Relaxed structures: P42/mcm AgTaF6(001) on Pbca HfO2(001)

2 cells of AgTaF6(001) on 1 of HfO2(001), with [100] along [100]; the film is strained by +1.7% and +0.7% in the plane and −1.2% along its normal. The learned potential PET-MAD placed the film on the substrate, for up to three pairs of terminations. DFT then relaxed up to 6 Å on each side of the interface, with the rest of the substrate held and the rest of the film rigid, and the same atoms of each slab alone.

The interface (8 Ag, 48 F, 28 Hf, 56 O and 8 Ta atoms), relaxed in r2SCAN+rVV10:
148
Lattice="5.037 0 0 0 9.9676 0 0 0 50.4" pbc="T T F"
O 2.62 4.955 7.52
O 4.933 9.943 7.522
O 0.306 2.807 7.783
O 2.214 7.791 7.783
Hf 3.788 3.776 8.546
Hf 3.769 8.76 8.548
Hf 0.967 1.214 8.722
Hf 1.555 6.196 8.721
O 2.897 2.089 9.129
O 4.663 7.073 9.128
O 0.092 4.8 9.846
O 2.43 9.782 9.847
O 2.598 4.78 10.025
O 4.961 9.766 10.025
O 0.425 2.192 10.484
O 2.095 7.175 10.483
Hf 3.688 1.139 10.998
Hf 3.872 6.123 10.995
Hf 1.298 3.841 11.38
Hf 1.223 8.825 11.381
O 3.108 2.874 11.876
O 4.449 7.86 11.876
O 2.475 0.21 12.426
O 0.046 5.194 12.426
O 4.986 0.265 12.596
O 2.572 5.249 12.596
O 0.662 2.902 13.176
O 1.856 7.885 13.176
Hf 3.807 3.836 13.638
Hf 3.749 8.819 13.638
Hf 1.288 1.148 14.004
Hf 1.23 6.132 14.004
O 3.181 2.082 14.466
O 4.375 7.066 14.466
O 2.506 4.749 15.064
O 0.012 9.733 15.064
O 5.025 4.749 15.186
O 2.531 9.733 15.186
O 0.662 2.082 15.783
O 1.856 7.066 15.783
Hf 3.807 1.148 16.245
Hf 3.749 6.132 16.245
Hf 1.288 3.836 16.611
Hf 1.23 8.819 16.611
O 3.181 2.902 17.073
O 4.375 7.885 17.073
O 2.506 0.234 17.671
O 0.012 5.218 17.671
O 5.025 0.234 17.793
O 2.531 5.218 17.793
O 0.662 2.902 18.39
O 1.856 7.885 18.39
Hf 3.807 3.836 18.852
Hf 3.749 8.819 18.852
Hf 1.288 1.148 19.218
Hf 1.23 6.132 19.218
O 3.181 2.082 19.68
O 4.375 7.066 19.68
O 2.478 4.738 20.254
O 0.028 9.727 20.289
O 5.002 4.762 20.433
O 2.544 9.739 20.407
O 0.649 2.072 21.017
O 1.875 7.096 20.98
Hf 3.813 1.133 21.476
Hf 3.74 6.165 21.468
Hf 1.245 3.841 21.827
Hf 1.263 8.833 21.846
O 3.128 2.894 22.266
O 4.438 7.889 22.283
O 2.514 0.253 22.901
O 2.482 5.222 22.862
O 5.027 5.22 22.971
O 0.025 0.207 23.07
O 2.009 7.832 23.615
O 0.602 2.912 23.696
Hf 3.677 3.84 24.019
Hf 3.848 8.762 24.148
Hf 1.365 1.186 24.434
Hf 1.258 6.166 24.382
O 3.073 2.143 24.86
O 4.575 7.147 24.894
O 2.55 4.938 25.301
F 2.487 9.605 25.476
O 5.031 9.874 25.679
F 0.061 4.736 26.063
F 0.836 1.988 26.463
F 1.301 6.842 26.665
Ag 2.792 3.342 26.9
Ta 0.098 0.365 27.487
F 3.58 6.556 27.743
F 3.504 1.327 27.825
Ta 0.204 5.737 27.776
F 1.588 9.272 27.954
F 4.158 8.957 28.327
F 1.73 4.796 28.462
F 4.361 4.228 28.554
F 0.797 1.519 28.899
F 0.594 6.866 29.236
Ag 2.458 2.887 29.911
Ag 2.598 8.063 29.889
F 3.733 1.106 30.817
F 3.698 6.077 30.834
F 0.587 9.191 30.835
F 0.608 4.177 30.874
Ta 4.706 0.197 32.184
F 1.043 1.527 32.184
F 3.336 3.846 32.186
Ta 4.706 5.181 32.184
F 1.043 6.511 32.184
F 3.336 8.83 32.186
F 3.732 1.145 33.521
F 0.643 4.23 33.519
F 3.732 6.128 33.521
F 0.643 9.214 33.519
Ag 2.189 2.69 34.472
Ag 2.189 7.674 34.472
F 0.644 1.154 35.435
F 3.735 4.229 35.432
F 0.644 6.138 35.435
F 3.735 9.213 35.432
Ta 4.709 0.196 36.767
F 3.335 1.528 36.768
F 1.042 3.845 36.761
Ta 4.709 5.18 36.767
F 3.335 6.512 36.768
F 1.042 8.829 36.761
F 0.648 1.14 38.107
F 3.733 4.23 38.101
F 0.648 6.124 38.107
F 3.733 9.213 38.101
Ag 2.169 7.691 39.018
Ag 2.164 2.714 39.066
F 3.88 1.322 40.035
F 0.451 4.072 40.061
F 3.544 6.108 40.173
F 0.772 9.239 40.175
F 0.847 6.407 41.239
F 3.458 8.972 41.225
F 1.189 1.615 41.301
F 3.14 3.772 41.32
Ta 4.808 0.385 41.394
Ta 4.547 5.015 41.409
Ag 2.166 7.69 42.706
F 3.851 1.228 42.753
F 0.468 4.18 42.772
F 3.695 6.048 42.823
F 0.61 9.311 42.81

The strained slab of P42/mcm AgTaF6(001) alone (8 Ag, 48 F and 8 Ta atoms), relaxed in r2SCAN+rVV10:
64
Lattice="5.037 0 0 0 9.9676 0 0 0 30.24" pbc="T T F"
F 0.326 1.03 6.753
F 0.487 5.825 6.827
F 3.434 4.296 6.92
Ag 1.982 2.553 6.996
F 3.19 9.625 7.002
F 0.578 8.56 8.06
Ta 4.525 0.102 8.237
Ta 4.44 5.286 8.247
F 3.264 6.759 8.233
F 0.543 3.743 8.531
F 3.525 1.721 8.642
F 0.858 0.911 9.321
F 3.275 4.473 9.547
F 0.492 6.175 9.523
F 3.593 9.241 9.669
Ag 2.031 7.65 10.539
Ag 2.015 2.667 10.584
F 3.789 1.312 11.49
F 0.532 4.302 11.488
F 3.737 6.311 11.537
F 0.585 9.281 11.526
Ta 4.667 0.303 12.844
F 1.004 1.633 12.845
F 3.297 3.952 12.846
Ta 4.667 5.287 12.844
F 1.004 6.617 12.845
F 3.297 8.936 12.846
F 3.693 1.251 14.182
F 0.604 4.336 14.179
F 3.693 6.234 14.182
F 0.604 9.32 14.179
Ag 2.15 2.796 15.133
Ag 2.15 7.78 15.133
F 0.605 1.26 16.095
F 3.695 4.335 16.092
F 0.605 6.244 16.095
F 3.695 9.319 16.092
Ta 4.67 0.302 17.427
F 3.296 1.634 17.428
F 1.002 3.951 17.422
Ta 4.67 5.286 17.427
F 3.296 6.618 17.428
F 1.002 8.935 17.422
F 0.609 1.246 18.768
F 3.694 4.335 18.762
F 0.609 6.23 18.768
F 3.694 9.319 18.762
Ag 2.125 2.82 19.726
Ag 2.13 7.796 19.678
F 3.841 1.428 20.695
F 0.411 4.178 20.722
F 3.505 6.214 20.833
F 0.733 9.344 20.835
F 0.807 6.513 21.899
F 3.419 9.078 21.885
F 1.15 1.721 21.962
F 3.101 3.878 21.98
Ta 4.769 0.491 22.055
Ta 4.508 5.121 22.069
F 3.811 1.334 23.414
F 0.429 4.286 23.432
Ag 2.127 7.795 23.366
F 3.656 6.154 23.484
F 0.571 9.417 23.47
